Relaxed structures from a DFT study of these cases:
- an O vacancy with added H near the interface of amorphous HfO2 on amorphous InGa3Zn2O8
- an O vacancy near the interface of amorphous HfO2 on amorphous InGa3Zn2O8

They can include metastable forms and reference structures, such as a clean host or a free molecule. Learned potentials proposed many of the starting structures, and made any amorphous part.

A periodic cell (Ga30HHf40In10O159Zn20, charge +3), relaxed in r2SCAN:
260
Lattice="11 0 0 0 11 0 0 0 25.96" pbc="T T T"
O 8.015 1.119 0.021
H 5.315 0.127 0.143
Ga 0.814 4.858 0.227
O 6.274 8.643 0.264
O 0.498 1.268 0.379
O 4.441 0.112 0.627
Ga 1.831 9.296 0.602
O 4.419 5.914 0.671
Zn 4.582 2.186 0.898
O 0.403 8.126 0.936
O 3.536 8.586 0.899
In 9.682 2.351 1.106
O 10.181 5.856 1.063
O 1.787 5.476 1.718
Zn 7.242 1.075 1.813
O 7.098 5.634 1.812
Zn 6.949 7.65 1.862
In 9.962 9.756 1.866
Ga 4.692 9.686 2.05
O 1.176 10.375 1.988
Ga 1.337 1.3 2.128
O 3.034 2.067 2.053
O 8.802 8.014 2.279
O 0.433 2.982 2.411
Ga 0.579 6.788 2.352
O 9.264 0.689 2.482
O 5.812 2.221 2.466
Ga 8.884 5.444 2.522
In 3.569 6.631 2.501
O 6.399 10.459 2.546
O 8.681 3.552 2.563
Zn 2.595 3.832 2.692
Zn 6.053 4.169 2.875
O 5.233 7.954 2.951
O 1.896 7.905 3.051
O 4.241 4.752 3.406
O 3.632 10.363 3.403
Zn 4.257 1.275 3.553
O 10.586 5.794 3.584
Ga 1.822 9.715 3.726
Ga 0.157 4.048 3.924
O 10.379 9.534 3.984
O 1.236 0.751 4.074
O 8.174 6.062 4.219
Zn 8.235 2.719 4.282
Ga 6.863 10.55 4.307
In 9.092 7.924 4.489
In 10.181 0.561 4.614
O 1.859 4.099 4.569
O 6.651 3.667 4.832
Ga 5.557 7.856 4.771
O 3.335 6.67 4.892
O 7.166 8.841 4.869
O 8.097 0.814 5.043
O 10.107 2.99 5.05
O 3.762 2.175 5.143
Ga 3.437 4.854 5.209
O 1.748 9.27 5.537
O 5.706 0.21 5.593
Ga 7.279 5.228 5.564
O 5.885 6.366 5.732
In 2.034 1.383 5.968
Zn 5.223 2.894 6.121
Ga 2.741 7.858 6.106
O 4.554 8.581 6.275
O 9.82 7.908 6.436
O 10.986 0.354 6.585
Zn 0.151 9.291 6.71
Ga 10.54 3.456 6.844
Ga 7.196 0.622 6.869
O 4.173 4.447 6.852
Ga 4.686 10.32 6.875
O 1.224 2.805 7.232
O 8.073 5.112 7.208
O 10.662 5.233 7.178
O 3.087 0.072 7.326
O 6.46 2.224 7.435
Zn 5.695 7.197 7.431
Ga 9.227 6.594 7.593
O 9.347 2.399 7.742
O 2.037 7.439 7.731
O 8.528 10.637 7.733
O 6.064 10.482 8.095
Ga 10.011 0.672 8.216
O 7.482 7.567 8.182
Zn 0.969 5.865 8.346
In 7.786 3.533 8.651
O 0.478 9.806 8.651
Ga 4.245 4.642 8.777
Ga 7.581 9.337 8.796
O 4.579 6.632 8.878
Ga 2.278 10.358 8.857
Zn 1.786 2.662 9.006
Zn 5.464 1.6 9.092
O 3.817 2.841 9.136
O 10.262 6.874 9.217
Ga 2.901 7.394 9.444
O 6.078 4.592 9.491
O 3.58 9.186 9.46
O 2.422 5.449 9.606
O 1.971 0.785 9.93
O 7.17 2.021 10.048
Ga 10.794 8.697 10.021
O 9.925 0.951 10.071
O 9 9.279 10.125
In 6.366 6.601 10.164
O 6.438 8.883 10.339
O 8.877 4.158 10.459
O 4.827 0.618 10.588
O 1.432 7.869 10.601
O 1.143 3.138 10.735
Ga 9.574 5.873 10.689
Ga 4.859 9.822 10.737
Ga 8.303 0.911 10.999
Zn 0.531 0.452 11.141
In 3.371 1.965 11.177
O 8.154 6.864 11.166
Ga 1.871 4.778 11.427
Zn 7.242 3.473 11.536
O 3.583 4.005 11.66
O 0.005 5.331 11.684
Ga 7.954 8.808 11.658
O 5.114 6.692 11.83
O 0.136 9.608 11.85
In 10.281 3.133 12.003
O 7.652 10.667 12.183
O 4.536 9.342 12.431
O 8.351 2.086 12.482
Ga 4.746 5.074 12.507
Ga 1.174 8.048 12.5
O 0.02 1.298 12.821
O 2.137 6.335 12.832
O 2.874 0.951 12.918
O 6.251 4.133 12.961
Zn 5.721 8.01 13.221
O 1.324 3.742 13.303
O 10.61 7.42 13.394
O 7.611 8.244 13.354
Zn 10.396 10.412 13.454
Zn 3.468 10.218 13.665
O 9.731 4.19 13.803
Hf 0.256 5.53 13.86
Hf 7.415 0.81 14.073
Hf 1.6 1.967 14.08
O 2.121 8.633 14.078
O 4.305 5.259 14.349
Zn 8.938 7.485 14.528
O 5.733 2.034 14.691
Hf 3.175 6.924 14.72
O 8.932 10.693 14.708
Hf 5.732 4.026 15.027
O 4.916 7.95 14.981
O 0.523 10.79 15.056
O 8.469 2.152 15.323
O 6.117 10.63 15.282
O 1.657 5.665 15.376
O 3.055 2.484 15.49
O 7.31 5.086 15.587
O 10.061 5.978 15.598
O 3.297 10.601 15.551
O 0.431 2.199 15.744
Hf 9.111 4.116 15.786
Hf 9.944 0.87 16.083
Hf 4.594 1.02 16.098
O 7.938 7.925 16.144
Hf 1.556 9.474 16.155
Hf 6.151 8.88 16.43
O 2.679 7.678 16.616
O 10.977 8.131 16.717
O 5.4 3.958 17.028
O 10.931 4.137 17.047
Hf 1.815 3.023 17.137
Hf 0.663 6.225 17.069
O 10.087 10.41 17.499
O 5.917 1.227 17.628
O 5.452 7.196 17.561
O 8.418 4.291 17.718
Hf 9.114 8.519 17.732
Hf 6.817 5.635 17.799
O 3.462 1.901 17.892
O 9.501 1.859 17.875
O 7.466 9.717 17.917
O 2.127 10.12 17.909
O 2.151 4.846 18.041
O 4.926 9.718 17.974
Hf 3.661 8.089 18.428
O 1.01 1.838 18.58
O 8.216 6.867 18.679
Hf 5.236 2.869 18.796
Hf 10.021 3.67 18.881
O 10.728 5.785 18.913
O 1.622 7.533 19.006
Hf 10.026 0.448 19.24
Hf 6.347 10.945 19.198
Hf 2.609 0.544 19.308
O 6.039 4.787 19.435
O 10.09 8.475 19.569
O 3.804 6.484 19.7
O 6.86 2.112 19.822
Hf 1.74 5.646 19.933
O 4.565 0.966 20.009
O 3.201 9.408 20.113
O 8.314 10.821 20.123
O 0.724 10.817 20.179
O 8.813 4.548 20.271
O 4.117 3.483 20.426
O 0.668 3.944 20.377
Hf 9.431 6.52 20.421
O 9.783 2.109 20.483
Hf 0.939 8.802 20.503
O 6.096 9.768 20.971
O 2.286 1.65 21.154
Hf 4.701 5.35 21.173
Hf 7.599 3.262 21.27
O 0.352 6.841 21.295
O 8.018 7.69 21.335
Hf 0.484 2.337 21.542
O 2.603 5.662 21.784
Hf 4.328 9.033 21.824
Hf 8.068 9.633 21.753
Hf 4.141 2.057 21.953
O 6.599 4.894 22.005
O 5.279 7.187 22.027
O 10.217 9.523 21.969
O 2.19 8.51 22.224
O 6.154 2.155 22.538
O 9.102 5.713 22.509
O 4.084 10.978 22.469
O 4.18 4.016 22.915
Hf 7.215 6.632 22.938
O 8.617 2.829 22.998
Hf 1.542 6.827 23.088
O 0.377 3.492 23.187
O 0.38 0.938 23.275
O 7.171 8.685 23.524
O 8.58 10.802 23.486
Hf 10.573 10.18 23.763
Hf 9.582 4.4 23.939
O 3.073 1.747 24.036
O 4.304 8.959 23.979
O 0.157 8.235 24.074
Hf 7.041 2.2 24.382
O 3.071 6.482 24.409
Hf 3.752 10.863 24.42
O 5.789 6.019 24.5
O 0.242 5.835 24.619
O 5.946 0.308 24.668
Hf 1.18 2.214 24.686
Hf 4.051 4.595 24.77
O 8.395 6.46 24.811
Hf 7.425 9.953 25.016
O 1.881 10.248 25.002
O 8.019 3.816 25.194
O 5.4 3.118 25.401
Hf 4.653 7.522 25.351
O 2.283 3.857 25.486
Hf 10.04 7.346 25.494
O 10.623 3.509 25.603
O 9.378 9.447 25.666
Zn 7.028 5.304 25.892

A periodic cell (Ga30HHf40In10O159Zn20, charge +1), relaxed in r2SCAN:
260
Lattice="11 0 0 0 11 0 0 0 25.96" pbc="T T T"
Ga 0.919 4.858 0.175
O 0.685 1.375 0.447
Ga 1.777 9.309 0.606
O 4.564 5.715 0.686
O 3.356 8.347 0.709
O 10.35 5.847 0.949
O 0.305 8.22 0.937
Zn 4.837 2.033 1.067
In 9.896 2.548 1.252
O 7.766 9.879 1.332
O 1.879 5.554 1.646
Zn 7.379 0.825 1.738
O 7.221 5.873 1.723
Zn 7.056 7.962 1.816
In 9.821 9.736 1.9
Ga 4.66 9.993 2.032
O 1.167 10.403 1.995
O 6.33 2.721 2.107
Zn 5.756 4.632 2.118
Ga 1.492 1.307 2.179
O 3.251 2.034 2.19
Ga 0.55 6.796 2.283
O 9.363 0.886 2.415
In 3.537 6.819 2.38
O 9.005 7.722 2.426
O 0.691 3.07 2.455
O 8.959 3.778 2.643
Ga 8.918 5.673 2.607
Zn 2.688 3.887 2.726
O 5.244 8.127 2.831
O 5.942 0.213 3.071
O 1.803 7.923 3.054
O 4.275 4.97 3.368
O 3.525 10.205 3.534
O 10.658 5.839 3.586
Zn 7.576 2.884 3.661
Ga 1.711 9.704 3.735
Zn 4.188 1.058 3.783
Ga 0.234 4.128 3.962
O 10.197 9.693 4.018
O 1.231 0.767 4.088
O 8.236 6.032 4.378
In 10.13 0.809 4.523
O 1.974 4.328 4.585
In 9.016 7.979 4.564
Ga 6.829 10.68 4.563
Ga 5.395 7.922 4.702
O 7.071 8.898 4.74
O 3.479 6.971 4.875
O 8.085 1.033 4.984
O 10.315 2.978 5.057
O 6.592 3.58 5.109
Ga 3.538 5.127 5.178
O 3.704 2.031 5.292
Ga 7.197 5.205 5.591
O 1.629 9.313 5.564
O 5.874 6.458 5.697
O 5.908 0.295 6.027
In 1.93 1.304 6.047
Zn 5.076 2.935 6.225
Ga 2.777 8.056 6.17
O 4.583 8.728 6.373
O 9.755 7.934 6.495
O 10.862 0.363 6.572
Zn 0.033 9.354 6.673
Ga 7.506 1.173 6.814
Ga 10.454 3.42 6.835
O 4.106 4.577 6.859
Ga 4.765 10.416 7.139
O 1.084 2.712 7.332
O 7.923 5.222 7.311
O 10.531 5.175 7.303
O 3.041 0.033 7.392
Zn 5.673 7.256 7.407
O 9.11 2.333 7.598
O 6.336 2.372 7.604
Ga 9.122 6.641 7.642
O 2.03 7.468 7.732
O 8.343 10.779 7.794
Ga 9.968 0.625 8.237
O 7.412 7.678 8.227
Zn 0.93 5.907 8.292
O 5.795 10.441 8.646
In 7.706 3.639 8.709
O 0.39 9.86 8.665
Ga 4.216 4.691 8.796
O 4.558 6.68 8.882
Ga 7.46 9.446 8.861
Ga 2.205 10.362 8.903
Zn 1.783 2.686 9.041
O 3.784 2.887 9.148
Zn 5.482 1.566 9.2
O 10.211 6.924 9.226
Ga 2.868 7.416 9.462
O 6.012 4.64 9.624
O 2.38 5.487 9.602
O 3.476 9.206 9.567
O 1.96 0.799 9.978
Ga 10.724 8.717 10.017
O 9.937 1.032 10.064
O 7.201 2.059 10.094
O 8.951 9.357 10.132
In 6.33 6.667 10.188
O 8.878 4.178 10.463
O 6.433 8.847 10.487
O 1.352 7.869 10.599
Ga 9.564 5.893 10.691
Ga 4.882 9.919 10.668
O 4.863 0.741 10.808
O 1.141 3.164 10.776
Ga 8.324 0.933 11.017
Zn 0.518 0.463 11.171
In 3.326 2.019 11.214
O 8.154 6.877 11.189
Ga 1.852 4.833 11.412
Zn 7.225 3.473 11.559
O 3.544 4.045 11.691
O 10.986 5.344 11.69
Ga 7.957 8.814 11.688
O 5.067 6.711 11.857
O 0.081 9.622 11.853
In 10.273 3.148 12.007
O 7.702 10.685 12.213
O 4.516 9.396 12.379
O 8.346 2.104 12.511
Ga 4.747 5.085 12.507
Ga 1.133 8.062 12.488
O 10.972 1.302 12.841
O 2.104 6.34 12.814
O 2.798 0.951 12.92
O 6.241 4.142 12.977
Zn 5.682 8.082 13.178
O 1.278 3.74 13.346
O 10.583 7.428 13.399
O 7.583 8.258 13.381
Zn 10.332 10.408 13.455
Zn 3.446 10.232 13.62
O 9.694 4.206 13.792
Hf 0.234 5.534 13.861
O 2.105 8.633 14.046
Hf 7.405 0.812 14.071
Hf 1.563 1.963 14.095
O 4.279 5.245 14.353
Zn 8.918 7.473 14.519
O 5.717 2.019 14.678
Hf 3.165 6.923 14.682
O 8.887 10.666 14.739
Hf 5.7 4.008 15.024
O 4.9 7.949 14.952
O 0.471 10.742 15.048
O 8.469 2.136 15.331
O 6.097 10.613 15.261
O 1.644 5.678 15.355
O 3.046 2.472 15.486
O 3.267 10.597 15.516
O 7.287 5.063 15.588
O 10.049 5.96 15.605
O 0.433 2.126 15.78
Hf 9.098 4.101 15.778
Hf 9.921 0.829 16.103
Hf 4.586 0.986 16.085
O 7.929 7.875 16.138
Hf 1.547 9.452 16.125
Hf 6.148 8.854 16.392
O 2.683 7.667 16.578
O 10.973 8.105 16.697
O 5.383 3.911 17.012
O 10.935 4.098 17.02
Hf 1.818 2.974 17.142
Hf 0.664 6.203 17.062
O 5.453 7.161 17.522
O 10.068 10.37 17.511
O 5.929 1.185 17.601
O 8.416 4.247 17.7
Hf 9.109 8.476 17.718
Hf 6.826 5.609 17.772
O 3.468 1.846 17.878
O 9.492 1.81 17.892
O 4.915 9.687 17.908
O 7.459 9.674 17.891
O 2.093 10.107 17.876
O 2.166 4.806 18.008
Hf 3.671 8.046 18.386
O 1.013 1.797 18.588
O 8.217 6.819 18.655
Hf 5.255 2.817 18.771
Hf 10.034 3.62 18.866
O 10.729 5.73 18.885
O 1.628 7.47 18.943
Hf 6.365 10.903 19.184
Hf 10.026 0.397 19.259
Hf 2.622 0.487 19.301
O 6.024 4.756 19.39
O 10.11 8.4 19.526
O 3.825 6.468 19.682
O 6.873 2.064 19.801
Hf 1.757 5.589 19.901
O 4.588 0.904 19.981
O 3.215 9.372 20.039
O 8.312 10.774 20.11
O 8.815 4.487 20.235
O 0.734 10.759 20.18
O 0.681 3.89 20.338
O 4.14 3.408 20.393
Hf 9.443 6.463 20.409
O 9.793 2.064 20.489
Hf 0.946 8.732 20.456
O 6.088 9.697 20.911
O 2.317 1.593 21.136
Hf 4.745 5.273 21.128
O 0.394 6.762 21.245
Hf 7.642 3.184 21.268
O 8.015 7.63 21.28
Hf 0.515 2.284 21.531
O 2.651 5.543 21.72
Hf 4.342 8.915 21.754
Hf 8.047 9.574 21.776
Hf 4.19 1.991 21.933
O 10.205 9.413 21.915
O 6.639 4.814 21.957
O 5.308 7.105 21.977
O 2.25 8.402 22.106
O 9.139 5.67 22.439
O 4.071 10.873 22.409
O 6.205 2.008 22.542
O 4.25 3.914 22.863
Hf 7.238 6.608 22.911
O 8.673 2.809 22.981
Hf 1.627 6.722 23.038
O 0.43 3.455 23.145
O 0.371 0.903 23.253
O 8.57 10.739 23.443
O 7.188 8.638 23.481
Hf 10.59 10.106 23.694
Hf 9.638 4.389 23.895
O 4.23 8.825 23.891
O 3.099 1.667 23.958
O 0.356 8.182 23.98
O 3.117 6.292 24.348
Hf 3.66 10.73 24.303
Hf 7.111 2.241 24.402
O 5.82 5.898 24.423
O 0.329 5.764 24.496
Hf 1.23 2.168 24.669
Hf 4.143 4.46 24.74
O 8.521 6.465 24.708
O 5.675 0.086 24.914
O 1.811 10.265 24.987
O 8.03 3.878 25.129
Hf 7.543 9.872 25.16
Hf 4.642 7.43 25.298
O 5.394 2.945 25.374
Hf 10.196 7.314 25.381
O 9.526 9.328 25.392
O 2.339 3.79 25.455
O 10.668 3.498 25.557
O 7.941 1.026 25.754
Zn 7.186 5.48 25.828
H 5.46 0.075 25.895
O 6.31 8.329 25.937

A periodic cell (Ga30HHf40In10O159Zn20, charge +2, net moment 1 μB), relaxed in r2SCAN:
260
Lattice="11 0 0 0 11 0 0 0 25.96" pbc="T T T"
O 6.396 8.363 0.063
H 5.475 0.155 0.21
Ga 0.912 4.888 0.185
O 0.623 1.328 0.365
O 3.681 9.291 0.649
Ga 1.784 9.382 0.571
O 0.697 7.939 0.695
O 4.34 6.164 0.775
O 10.312 5.851 0.984
Zn 4.853 2.499 1.183
In 9.832 2.569 1.183
O 7.716 10.026 1.389
Zn 7.374 0.96 1.7
O 1.852 5.404 1.741
Zn 7.097 7.957 1.843
O 7.156 5.798 1.857
In 9.767 9.884 1.863
O 0.998 10.352 1.947
O 3.225 1.886 2.038
Ga 1.391 1.249 2.12
O 6.45 2.576 2.248
Ga 0.67 6.8 2.25
O 9.052 7.81 2.296
O 0.629 2.993 2.386
Ga 4.407 9.605 2.356
O 9.342 0.982 2.497
Ga 8.977 5.762 2.526
O 5.633 0.015 2.73
Zn 2.555 3.705 2.717
O 9.132 3.868 2.717
In 3.563 6.516 2.683
Zn 6.13 4.418 2.907
O 1.974 7.976 2.912
O 5.195 8.003 2.966
O 4.224 4.612 3.42
O 10.713 5.961 3.605
O 3.308 10.255 3.63
Zn 4.114 1.069 3.722
Ga 0.016 4.095 3.832
Ga 1.505 9.664 3.781
Zn 8.134 2.771 4.028
O 10.373 9.66 3.953
O 1.192 0.779 4.074
Ga 6.763 10.723 4.195
O 8.265 6.142 4.318
In 9.226 7.968 4.527
O 1.743 3.961 4.592
O 7.234 8.985 4.555
In 10.13 0.727 4.653
O 6.665 3.752 4.826
Ga 5.687 7.976 4.768
O 3.155 6.502 4.894
O 8.008 0.903 4.994
O 10.073 3.001 5.055
O 3.768 2.243 5.16
Ga 3.315 4.686 5.245
O 5.646 0.172 5.618
Ga 7.316 5.28 5.586
O 1.547 9.092 5.553
O 5.903 6.437 5.666
In 1.985 1.472 5.957
Zn 5.28 2.961 6.097
Ga 2.679 7.78 6.069
O 4.501 8.558 6.205
O 9.718 7.999 6.526
O 10.947 0.401 6.62
Ga 7.133 0.621 6.837
Ga 10.518 3.509 6.812
Zn 0.087 9.341 6.798
O 4.188 4.47 6.87
Ga 4.612 10.283 6.885
O 10.607 5.289 7.163
O 2.999 0.044 7.274
O 1.21 2.887 7.252
O 8.005 5.153 7.274
O 6.436 2.225 7.442
Zn 5.605 7.144 7.402
Ga 9.175 6.622 7.631
O 2.042 7.402 7.739
O 8.47 10.684 7.747
O 9.349 2.471 7.776
O 5.999 10.471 8.099
Ga 9.947 0.738 8.225
O 7.398 7.583 8.19
Zn 0.941 5.861 8.337
In 7.751 3.535 8.664
O 0.455 9.798 8.695
Ga 4.214 4.619 8.8
Ga 7.527 9.353 8.796
Ga 2.244 10.357 8.844
O 4.552 6.616 8.894
Zn 1.742 2.65 9.019
Zn 5.439 1.574 9.083
O 3.785 2.817 9.14
O 10.231 6.877 9.246
Ga 2.874 7.385 9.447
O 3.555 9.186 9.44
O 6.043 4.574 9.537
O 2.389 5.43 9.613
O 1.952 0.776 9.934
Ga 10.758 8.687 10.038
O 9.896 0.967 10.09
O 7.142 2.008 10.053
In 6.348 6.606 10.146
O 8.961 9.287 10.121
O 6.408 8.888 10.357
O 8.85 4.15 10.484
O 4.815 0.611 10.603
O 1.416 7.864 10.61
Ga 9.549 5.863 10.709
Ga 4.821 9.815 10.731
O 1.125 3.118 10.759
Ga 8.27 0.901 11.008
Zn 0.507 0.438 11.139
In 3.353 1.957 11.173
O 8.13 6.862 11.171
Ga 1.854 4.769 11.425
Zn 7.208 3.462 11.533
O 3.567 3.996 11.661
O 10.988 5.314 11.688
Ga 7.927 8.805 11.658
O 5.106 6.677 11.829
O 0.101 9.597 11.853
In 10.256 3.112 11.998
O 7.634 10.66 12.201
O 4.49 9.312 12.418
O 8.323 2.076 12.493
Ga 4.738 5.06 12.501
Ga 1.156 8.038 12.498
O 0.008 1.287 12.83
O 2.121 6.322 12.827
O 2.863 0.943 12.915
O 6.231 4.111 12.973
Zn 5.702 8 13.206
O 1.319 3.732 13.319
O 10.593 7.403 13.388
O 7.592 8.241 13.358
Zn 10.368 10.405 13.455
Zn 3.453 10.211 13.656
O 9.721 4.17 13.802
Hf 0.245 5.513 13.857
Hf 7.41 0.805 14.079
Hf 1.597 1.958 14.081
O 2.103 8.623 14.069
O 4.287 5.245 14.344
Zn 8.93 7.478 14.516
O 5.732 2.018 14.707
Hf 3.163 6.912 14.701
O 8.914 10.677 14.725
Hf 5.705 4.009 15.032
O 4.905 7.938 14.968
O 0.496 10.759 15.053
O 8.476 2.137 15.333
O 6.105 10.613 15.272
O 1.648 5.658 15.365
O 3.067 2.473 15.488
O 3.279 10.597 15.536
O 7.291 5.068 15.583
O 10.051 5.962 15.594
O 0.45 2.155 15.759
Hf 9.097 4.107 15.781
Hf 9.942 0.849 16.096
Hf 4.595 0.99 16.108
O 7.934 7.894 16.137
Hf 1.547 9.456 16.14
Hf 6.151 8.861 16.408
O 2.677 7.667 16.593
O 10.969 8.117 16.698
O 5.394 3.95 17.035
O 10.932 4.112 17.03
Hf 1.824 3.004 17.136
Hf 0.658 6.212 17.06
O 5.451 7.184 17.543
O 10.075 10.392 17.512
O 5.938 1.213 17.627
O 8.414 4.274 17.711
Hf 9.11 8.499 17.723
Hf 6.819 5.627 17.785
O 9.502 1.835 17.89
O 3.479 1.878 17.888
O 4.918 9.717 17.924
O 7.46 9.691 17.905
O 2.118 10.109 17.888
O 2.159 4.836 18.017
Hf 3.661 8.084 18.399
O 1.027 1.832 18.582
O 8.205 6.85 18.674
Hf 5.254 2.844 18.792
Hf 10.028 3.65 18.872
O 10.717 5.766 18.887
O 1.626 7.511 18.964
Hf 6.36 10.92 19.199
Hf 10.014 0.423 19.263
Hf 2.62 0.519 19.3
O 6.044 4.781 19.43
O 10.098 8.439 19.538
O 3.825 6.495 19.688
O 6.862 2.099 19.844
Hf 1.747 5.632 19.908
O 4.582 0.927 20.008
O 3.213 9.401 20.067
O 8.301 10.806 20.125
O 0.738 10.801 20.156
O 0.679 3.93 20.333
O 8.814 4.524 20.259
O 4.157 3.438 20.429
Hf 9.433 6.508 20.414
O 9.791 2.094 20.494
Hf 0.938 8.782 20.468
O 6.095 9.734 20.946
Hf 4.73 5.323 21.134
O 2.316 1.619 21.15
O 0.38 6.803 21.245
Hf 7.615 3.26 21.28
O 8.024 7.688 21.33
Hf 0.512 2.327 21.523
O 2.637 5.605 21.736
Hf 4.345 8.969 21.776
Hf 8.066 9.625 21.8
O 10.218 9.527 21.895
Hf 4.178 1.996 21.957
O 6.61 4.865 22.027
O 5.307 7.145 22.006
O 2.21 8.478 22.146
O 9.121 5.727 22.461
O 4.109 10.915 22.477
O 6.179 2.059 22.613
O 4.2 3.952 22.891
Hf 7.233 6.666 22.948
O 8.618 2.902 23.024
Hf 1.586 6.789 23.042
O 0.404 3.51 23.135
O 0.37 0.96 23.229
O 7.175 8.698 23.542
O 8.613 10.73 23.51
Hf 10.622 10.153 23.71
Hf 9.633 4.465 23.925
O 0.178 8.172 23.899
O 4.227 8.871 23.884
O 3.092 1.672 24.011
Hf 7.083 2.387 24.432
O 3.101 6.432 24.359
Hf 3.612 10.723 24.369
O 0.316 5.804 24.532
O 5.791 5.991 24.528
Hf 1.218 2.219 24.643
Hf 4.076 4.607 24.691
O 8.485 6.446 24.761
O 1.703 10.226 24.883
O 5.538 0.098 25.205
Hf 7.56 9.949 25.199
O 8.091 3.913 25.258
O 5.405 3.185 25.441
O 2.339 3.849 25.442
Hf 10.164 7.355 25.418
Hf 4.696 7.549 25.359
O 10.688 3.53 25.553
O 9.574 9.399 25.554
O 7.911 1.085 25.693
Zn 7.125 5.466 25.939
